Relaxed structures from a DFT study of an O vacancy near the interface of Al2O3 on 4H-SiC(0001)

They can include metastable forms and reference structures, such as a clean host or a free molecule. Learned potentials proposed many of the starting structures, and made any amorphous part.

A periodic cell (Al100C150H8O161Si150, charge +1, net moment 1 μB), relaxed in HSE06:
569
Lattice="10.6706 11.0892 0 -11.5242 11.0892 0 0.2194 0.2714 24.2736" pbc="T T T"
C -3.358 11.873 0.128
C 7.741 11.873 0.134
C -0.783 3.07 0.228
C -3.794 3.734 0.223
C -4.622 6.644 0.232
C 0.428 8.194 0.216
C -5.522 9.615 0.186
C 5.578 9.615 0.194
C -1.205 14.155 0.218
C -4.216 14.825 0.214
C -7.251 15.517 0.184
C 3.844 15.513 0.185
C -5.048 17.734 0.233
C 0.002 19.284 0.212
C 0.047 0.079 0.293
C -7.678 7.504 0.279
C 3.422 7.502 0.285
C -2.428 8.899 0.255
C -8.519 10.468 0.277
C 2.578 10.464 0.285
C -0.38 11.166 0.294
C -6.359 12.596 0.322
C 4.738 12.594 0.329
C -2.853 19.989 0.256
C 2.205 2.325 0.375
C 1.28 5.223 0.372
C -1.648 5.966 0.433
C 1.777 13.41 0.383
C 0.854 16.308 0.359
C -2.073 17.056 0.429
Si -2.501 2.508 0.801
Si -6.369 6.179 0.774
Si 4.731 6.179 0.777
Si -4.213 8.389 0.797
Si 6.887 8.389 0.802
Si -5.05 11.342 0.811
Si 6.049 11.343 0.817
Si -2.925 13.598 0.793
Si -5.923 14.348 0.848
Si 0.45 1.828 0.888
Si -3.376 5.437 0.912
Si 1.695 7.002 0.875
Si -7.187 9.198 0.908
Si 3.913 9.196 0.914
Si -10.232 9.887 0.888
Si 0.863 9.886 0.893
Si -2.107 10.668 0.859
Si 8.993 10.668 0.864
Si 0.022 12.915 0.892
Si 5.171 14.347 0.854
Si -3.8 16.527 0.909
Si 1.268 18.089 0.867
Si 2.627 4.043 1.006
Si -1.194 7.687 0.995
Si 3.055 12.147 0.995
Si -8.043 12.15 0.989
Si 2.198 15.131 1.008
Si -0.827 15.815 1.048
Si -1.619 18.776 0.993
Si -0.401 4.728 1.06
C -2.505 2.512 2.731
C -6.369 6.216 2.71
C 4.729 6.216 2.711
C -4.198 8.429 2.716
C 6.9 8.429 2.72
C -5.063 11.376 2.728
C 6.035 11.376 2.734
C -2.93 13.601 2.725
C 0.483 1.794 2.781
C -3.373 5.462 2.795
C 1.743 6.958 2.779
C -1.224 7.697 2.847
C -7.215 9.196 2.78
C 3.883 9.196 2.785
C -10.191 9.915 2.779
C 0.907 9.915 2.782
C -2.082 10.658 2.757
C 9.015 10.658 2.761
C -8.059 12.138 2.831
C 3.039 12.138 2.837
C 0.057 12.883 2.784
C -5.927 14.35 2.752
C 5.169 14.349 2.758
C -3.798 16.551 2.792
C 1.316 18.046 2.774
C -1.65 18.786 2.846
C 2.611 4.016 2.851
C -0.387 4.732 2.889
C 2.183 15.106 2.853
C -0.812 15.82 2.881
Si -1.235 1.294 3.397
Si -2.108 4.225 3.436
Si -5.087 4.988 3.392
Si 3.041 5.751 3.418
Si -2.945 7.195 3.409
Si -5.919 7.939 3.359
Si 5.18 7.939 3.362
Si -8.918 8.681 3.411
Si 2.18 8.682 3.415
Si -0.805 9.432 3.42
Si -3.788 10.153 3.378
Si 7.31 10.153 3.383
Si -6.76 10.902 3.415
Si 4.338 10.902 3.42
Si -9.775 11.638 3.42
Si 1.322 11.638 3.423
Si -1.662 12.383 3.395
Si -4.638 13.108 3.365
Si 6.459 13.108 3.371
Si -7.617 13.87 3.435
Si 3.479 13.87 3.439
Si -2.533 15.314 3.431
Si -5.512 16.076 3.39
Si 2.613 16.84 3.417
Si -3.37 18.284 3.41
Si -1.231 20.521 3.421
Si 0.904 3.502 3.463
Si 0.054 6.469 3.463
Si 0.476 14.592 3.462
Si -0.373 17.557 3.46
C -1.232 1.295 5.298
C 0.908 3.503 5.336
C -2.096 4.238 5.321
C 3.041 5.736 5.309
C 0.053 6.466 5.337
C -2.944 7.205 5.3
C -5.925 7.943 5.269
C 5.173 7.943 5.272
C -8.914 8.681 5.304
C 2.184 8.681 5.306
C -0.802 9.434 5.306
C -3.791 10.156 5.278
C 7.305 10.156 5.284
C -6.775 10.9 5.3
C 4.323 10.901 5.306
C -9.769 11.639 5.308
C 1.329 11.639 5.31
C -1.659 12.384 5.294
C -4.645 13.113 5.273
C 6.451 13.113 5.279
C -7.625 13.861 5.316
C 3.471 13.862 5.321
C 0.48 14.593 5.336
C -2.521 15.328 5.317
C -5.507 16.08 5.287
C 5.588 16.08 5.29
C 2.613 16.827 5.31
C -0.374 17.555 5.336
C -3.37 18.294 5.301
C -1.231 20.523 5.309
Si 0.476 1.778 5.937
Si 2.618 4.006 5.934
Si -0.382 4.736 5.943
Si -3.374 5.482 5.922
Si -6.351 6.227 5.923
Si 4.748 6.225 5.922
Si 1.761 6.959 5.942
Si -1.235 7.706 5.925
Si -4.224 8.437 5.915
Si 6.874 8.436 5.919
Si -7.203 9.174 5.919
Si 3.895 9.174 5.922
Si 0.906 9.913 5.931
Si -2.09 10.66 5.916
Si 9.007 10.66 5.922
Si -5.068 11.389 5.91
Si 6.029 11.389 5.918
Si -8.058 12.132 5.923
Si 3.039 12.133 5.927
Si 0.049 12.868 5.935
Si -2.948 13.606 5.924
Si 8.148 13.605 5.928
Si -5.914 14.354 5.916
Si 5.182 14.354 5.921
Si 2.189 15.097 5.937
Si -0.809 15.827 5.942
Si -3.799 16.57 5.922
Si 1.333 18.05 5.944
Si -1.662 18.795 5.928
Si 0.478 21.002 5.931
C 0.48 1.777 7.82
C 2.619 4.003 7.819
C -0.38 4.737 7.825
C -3.362 5.491 7.804
C 4.749 6.225 7.812
C 1.76 6.952 7.824
C -1.233 7.71 7.802
C -4.227 8.439 7.804
C 6.87 8.438 7.808
C -7.21 9.177 7.815
C 3.888 9.177 7.818
C 0.911 9.907 7.815
C -2.091 10.662 7.801
C 9.003 10.664 7.81
C -5.078 11.387 7.796
C 6.018 11.386 7.807
C -8.06 12.135 7.806
C 3.039 12.136 7.812
C 0.054 12.868 7.819
C -2.952 13.609 7.812
C 8.143 13.609 7.818
C -5.91 14.359 7.804
C 5.185 14.36 7.81
C 2.189 15.095 7.822
C -0.808 15.828 7.824
C -3.789 16.578 7.804
C 4.322 17.317 7.814
C 1.331 18.043 7.827
C -1.661 18.8 7.806
C 0.481 20.997 7.816
Si -0.816 3.003 8.432
Si 1.333 5.226 8.45
Si -1.657 5.991 8.437
Si 3.465 7.45 8.448
Si 0.475 8.18 8.444
Si -2.521 8.936 8.431
Si 8.575 8.936 8.439
Si -8.488 10.417 8.449
Si -0.375 11.135 8.429
Si -3.385 11.881 8.434
Si 7.709 11.883 8.447
Si -6.347 12.631 8.419
Si 4.75 12.632 8.428
Si -9.331 13.367 8.443
Si 1.765 13.369 8.443
Si -1.242 14.094 8.432
Si -7.194 15.586 8.433
Si 3.901 15.589 8.436
Si -2.086 17.08 8.441
Si 0.045 19.271 8.449
Si -0.803 22.224 8.434
Si -4.638 6.714 8.451
Si -5.503 9.666 8.453
Si 5.594 9.662 8.458
Si 2.611 10.417 8.45
Si -4.209 14.869 8.45
Si 6.887 14.872 8.451
Si 0.901 16.317 8.453
Si -5.064 17.8 8.452
Si 3.037 18.543 8.451
C -0.83 2.991 10.313
C -1.636 6.01 10.309
C -4.631 6.71 10.338
C 3.453 7.443 10.345
C 0.486 8.169 10.338
C -2.526 8.945 10.309
C 8.567 8.947 10.319
C -0.37 11.122 10.311
C -3.409 11.875 10.331
C -6.347 12.646 10.291
C 4.75 12.648 10.306
C -1.255 14.082 10.312
C -7.192 15.579 10.327
C 3.902 15.584 10.332
C -2.068 17.1 10.313
C -5.059 17.795 10.338
C 3.026 18.538 10.35
C 0.053 19.261 10.345
C -0.802 22.212 10.317
C 1.335 5.208 10.351
C -5.516 9.659 10.36
C 5.578 9.651 10.364
C -8.49 10.432 10.355
C 2.61 10.435 10.361
C 7.68 11.882 10.354
C -9.327 13.374 10.354
C 1.769 13.377 10.354
C -4.198 14.893 10.366
C 6.897 14.901 10.366
C 0.898 16.302 10.357
Si 0.473 1.768 10.895
Si 2.631 4.007 10.937
Si -0.399 4.733 10.917
Si 4.763 6.221 10.935
Si -1.238 7.734 10.946
Si 3.868 9.161 10.946
Si 0.904 9.888 10.942
Si -2.1 10.663 10.896
Si 8.992 10.667 10.906
Si 0.044 12.857 10.893
Si -2.97 13.596 10.89
Si 8.123 13.609 10.897
Si -5.896 14.359 10.909
Si 5.201 14.367 10.91
Si 2.196 15.102 10.932
Si -0.838 15.822 10.934
Si 4.336 17.317 10.938
Si 0.477 20.98 10.947
Si -3.304 5.556 11.028
Si 1.752 6.921 10.956
Si -4.225 8.431 10.985
Si 6.87 8.422 10.995
Si -7.225 9.172 10.951
Si -5.124 11.387 10.974
Si 5.962 11.375 10.989
Si -8.034 12.163 10.954
Si 3.059 12.171 10.956
Si -3.736 16.636 11.029
Si 1.321 18.016 10.955
Si -1.671 18.822 10.959
H 0.493 1.72 12.371
H 4.727 6.195 12.427
H 0.071 12.81 12.368
H 4.304 17.289 12.429
O -0.479 4.67 12.501
O -2.015 10.749 12.531
O 9.063 10.76 12.543
O -0.942 15.763 12.517
O 2.796 4.026 12.62
O 1.835 6.871 12.621
O -1.345 7.923 12.601
O -4.185 8.302 12.585
O 6.903 8.286 12.594
O 3.712 9.24 12.609
O -7.358 9.264 12.605
O 0.885 9.688 12.588
O -5.353 11.432 12.603
O 5.698 11.376 12.616
O -7.886 12.262 12.632
O 3.202 12.277 12.649
O -3.085 13.532 12.554
O 8.007 13.599 12.573
O -5.896 14.29 12.582
O 5.202 14.311 12.591
O 2.345 15.125 12.616
O 1.398 17.967 12.624
O -1.783 19.005 12.615
O 0.454 20.788 12.593
O -3.07 5.722 12.66
O -3.516 16.802 12.659
Al 4.177 10.82 13.426
Al -2.962 7.475 13.529
Al -6.858 10.841 13.469
Al -7.475 14.014 13.536
Al 3.605 14.057 13.532
Al -3.414 18.52 13.548
Al -1.699 4.108 13.61
Al 2.001 8.48 13.649
Al -2.167 15.211 13.648
Al -0.926 9.473 13.661
Al -1.966 12.157 13.731
Al 9.137 12.157 13.747
Al -4.611 13.464 13.747
Al 1.59 19.611 13.66
Al -1.379 20.546 13.683
Al 6.496 13.57 13.793
Al 2.571 5.421 13.917
Al 2.061 16.557 13.888
O -0.762 2.634 14.134
O -1.199 13.725 14.126
O -0.615 11.149 14.394
O 10.446 11.133 14.425
O -3.317 3.85 14.626
O -2.383 8.946 14.606
O -8.377 10.144 14.596
O 2.726 10.168 14.611
O -3.566 12.129 14.597
O 7.517 12.179 14.604
O -6.378 13.06 14.631
O -3.783 14.872 14.578
O -2.84 20.009 14.615
O 3.955 4.41 14.717
O 2.869 7.093 14.72
O 4.725 13.215 14.687
O 3.473 15.55 14.694
O 2.421 18.198 14.72
O 0.482 8.802 14.763
O 0.048 19.926 14.778
Al -10.034 11.013 14.883
Al 1.074 11.057 14.897
O -9.516 12.725 14.903
O 1.594 12.771 14.944
O 1.307 4.527 14.963
O -1.234 5.264 14.996
O 0.823 15.652 14.953
O -1.765 16.328 15.041
Al 0.716 2.782 15.062
O -5.959 10.49 15.144
Al 0.263 13.899 15.062
O -3.426 6.862 15.218
O 5.069 10.666 15.236
O -3.898 17.917 15.234
Al -2.925 5.241 15.641
Al -3.569 16.233 15.716
Al -4.419 11.205 15.776
Al 6.735 11.232 15.809
Al 0.206 5.48 15.977
Al -0.306 16.586 15.98
Al -7.288 9.631 16.066
Al 3.763 9.65 16.112
Al 4.381 12.3 16.122
Al -2.941 8.428 16.212
Al -6.79 12.472 16.234
Al -3.377 19.47 16.217
Al 3.995 15.648 16.334
Al -7.081 15.486 16.409
Al 2.833 7.176 16.477
Al 2.361 18.284 16.474
O -0.153 2.403 16.639
O 0.976 6.91 16.611
Al 0.347 8.623 16.575
O -10.538 10.678 16.642
O 0.535 10.668 16.631
O -0.596 13.486 16.633
O 0.511 18.004 16.601
Al -0.075 19.735 16.607
O -6.596 7.999 16.826
O 4.513 8.059 16.822
O -8.807 8.903 16.847
O -5.297 15.476 16.76
O 2.282 8.903 16.856
O -3.733 10.032 16.888
O 7.361 10.025 16.895
O -5.131 12.486 16.892
O 5.949 12.479 16.93
O 5.594 15.349 16.887
O -7.638 11.135 17.027
O 3.374 11.204 17.072
O -7.481 13.87 17.128
O -1.397 8.466 17.155
O 2.785 16.629 17.236
O -1.833 19.559 17.159
O -2.203 5.099 17.284
O 3.253 5.552 17.261
O -2.631 16.169 17.31
Al 0.221 0.957 17.576
O 0.357 4.715 17.637
Al -0.258 12.035 17.562
O -0.081 15.793 17.63
O -3.822 7.46 17.691
Al -4.688 14.047 17.703
O -4.245 18.542 17.706
Al -1.055 3.577 17.76
Al 6.39 14.021 17.765
Al -1.497 14.666 17.759
Al 1.822 10.404 17.91
Al -9.186 10.453 17.863
O -3.008 13.738 18.111
O 8.091 13.753 18.108
Al -5.48 7.793 18.203
Al 5.622 7.79 18.206
Al 1.893 5.167 18.428
Al -2.477 6.498 18.355
O 1.335 12.148 18.425
O -9.689 12.194 18.388
Al 1.451 16.224 18.413
Al -2.895 17.57 18.361
O -1.501 11.224 18.533
O 9.629 11.244 18.538
Al 2.848 13.044 18.524
O 0.572 9.074 18.648
Al -8.246 13.201 18.573
O 0.146 20.151 18.634
Al -3.966 10.322 18.682
Al 7.136 10.316 18.695
O -5.554 9.494 18.877
O 5.549 9.488 18.887
Al -1.212 9.068 18.996
Al -1.63 20.146 18.995
O 1.99 14.568 19.103
O -0.463 2.623 19.235
O 2.378 3.555 19.206
O -0.888 13.693 19.225
O -8.398 9.986 19.344
O -1.287 7.237 19.418
O 2.696 9.984 19.353
Al -2.395 12.56 19.414
Al 8.716 12.562 19.413
O 5.727 14.538 19.422
O -5.378 14.557 19.365
O -1.708 18.319 19.42
O -5.743 6.467 19.516
O 5.353 6.47 19.518
O 6.951 11.905 19.545
O 4.183 12.249 19.485
O -6.93 12.28 19.482
O -2.922 9.291 19.617
O 8.185 9.29 19.619
O -4.165 11.905 19.555
O -2.977 5.511 19.744
O 1.699 6.436 19.691
Al 4.308 10.434 19.704
Al -6.791 10.472 19.675
O 1.281 17.49 19.67
O -3.4 16.602 19.762
Al 1.348 19.514 19.846
Al 1.778 8.406 19.863
Al -4.634 5.12 19.959
Al -5.057 16.212 19.952
Al 1.014 2.832 20.122
Al 0.615 13.882 20.074
Al -5.616 13.145 20.462
Al 5.462 13.138 20.506
O -7.74 8.112 20.625
O 3.385 8.134 20.623
Al -1.676 6.284 20.922
Al -2.09 17.371 20.925
O -0.9 9.702 20.953
O -1.326 20.788 20.954
Al -6.674 6.888 21.068
Al 4.428 6.892 21.077
O 1.092 12.438 21.055
O -10.01 12.454 21.056
O 0.679 4.175 21.199
O -1.915 12.249 21.207
O 9.187 12.251 21.21
O 0.299 15.231 21.169
Al 1.503 5.803 21.44
Al -2.588 9.184 21.418
Al 8.515 9.181 21.422
O -6.594 10.314 21.437
Al 1.09 16.882 21.418
O 1.364 9.075 21.538
O 4.509 10.32 21.46
Al -0.383 11.35 21.508
Al 10.722 11.347 21.504
O 0.933 20.192 21.527
O 3.422 5.47 21.612
O -7.108 13.642 21.615
O 3.977 13.622 21.628
O 3.004 16.545 21.604
O -0.08 6.837 21.73
O -2.82 7.394 21.712
O -0.486 17.925 21.72
O -3.236 18.479 21.719
O -4.646 5.148 21.79
O -4.321 13.43 21.79
O 6.768 13.417 21.814
O -5.071 16.237 21.786
O -5.372 7.872 21.859
O 5.735 7.874 21.862
O -1.855 4.689 22.01
O -3.836 10.356 21.973
O 7.265 10.355 21.975
O -2.254 15.767 22.001
Al -8.077 9.327 22.053
Al 3.021 9.324 22.069
Al -8.544 12.529 22.142
Al 2.538 12.52 22.157
Al -3.275 12.029 22.388
Al 7.832 12.026 22.396
Al -3.443 3.953 22.532
Al -0.013 8.51 22.545
Al -5.353 9.591 22.496
Al 5.753 9.588 22.509
Al -3.855 15.045 22.52
Al -0.432 19.603 22.538
Al -4.214 6.783 22.58
Al 3.503 15.144 22.635
Al -7.584 15.151 22.63
Al -4.634 17.87 22.581
Al -0.263 4.212 22.743
Al -0.66 15.269 22.72
O -7.568 8.05 23.142
O 3.536 8.045 23.146
O -1.739 9.138 23.129
O -8.338 10.96 23.051
O 2.751 10.951 23.058
O -2.164 20.227 23.131
O 2.607 2.815 23.194
O 1.22 5.262 23.232
O -11.146 11.432 23.154
O -0.04 11.438 23.155
O 2.171 13.899 23.201
O 0.805 16.336 23.216
H -6.164 12.862 23.502
H 4.931 12.859 23.51
H -1.379 6.283 23.618
H -1.801 17.369 23.614
